Relaxed structures: RbGeO

Hydrostatic pressure was applied to RbGeO. The atoms and the lattice relaxed at each pressure.

RbGeO (I4/mmm), at 1 GPa, relaxed in r2SCAN (VASP):
{"group": "I4/mmm", "cell": {"a": 3.977, "c": 19.236}, "sites": [["Ge", "4e", 0, 0, 0.4278], ["O", "4e", 0, 0, 0.3361], ["Rb", "4e", 0, 0, 0.1856]]}

RbGeO (I4/mmm), at 1 GPa, relaxed in PBEsol (Quantum ESPRESSO):
{"group": "I4/mmm", "cell": {"a": 3.918, "c": 19.172}, "sites": [["Ge", "4e", 0, 0, 0.4287], ["O", "4e", 0, 0, 0.3363], ["Rb", "4e", 0, 0, 0.1854]]}

RbGeO (I4/mmm), at 2 GPa, relaxed in r2SCAN (VASP):
{"group": "I4/mmm", "cell": {"a": 3.895, "c": 19.259}, "sites": [["Ge", "4e", 0, 0, 0.4289], ["O", "4e", 0, 0, 0.3372], ["Rb", "4e", 0, 0, 0.187]]}

RbGeO (I4/mmm), at 2 GPa, relaxed in PBEsol (Quantum ESPRESSO):
{"group": "I4/mmm", "cell": {"a": 3.839, "c": 19.199}, "sites": [["Ge", "4e", 0, 0, 0.4296], ["O", "4e", 0, 0, 0.3373], ["Rb", "4e", 0, 0, 0.187]]}

RbGeO (I4/mmm), at 3 GPa, relaxed in r2SCAN (VASP):
{"group": "I4/mmm", "cell": {"a": 3.821, "c": 19.322}, "sites": [["Ge", "4e", 0, 0, 0.4298], ["O", "4e", 0, 0, 0.3384], ["Rb", "4e", 0, 0, 0.1885]]}

RbGeO (I4/mmm), at 3 GPa, relaxed in PBEsol (Quantum ESPRESSO):
{"group": "I4/mmm", "cell": {"a": 3.73, "c": 19.476}, "sites": [["Ge", "4e", 0, 0, 0.4304], ["O", "4e", 0, 0, 0.3394], ["Rb", "4e", 0, 0, 0.1897]]}
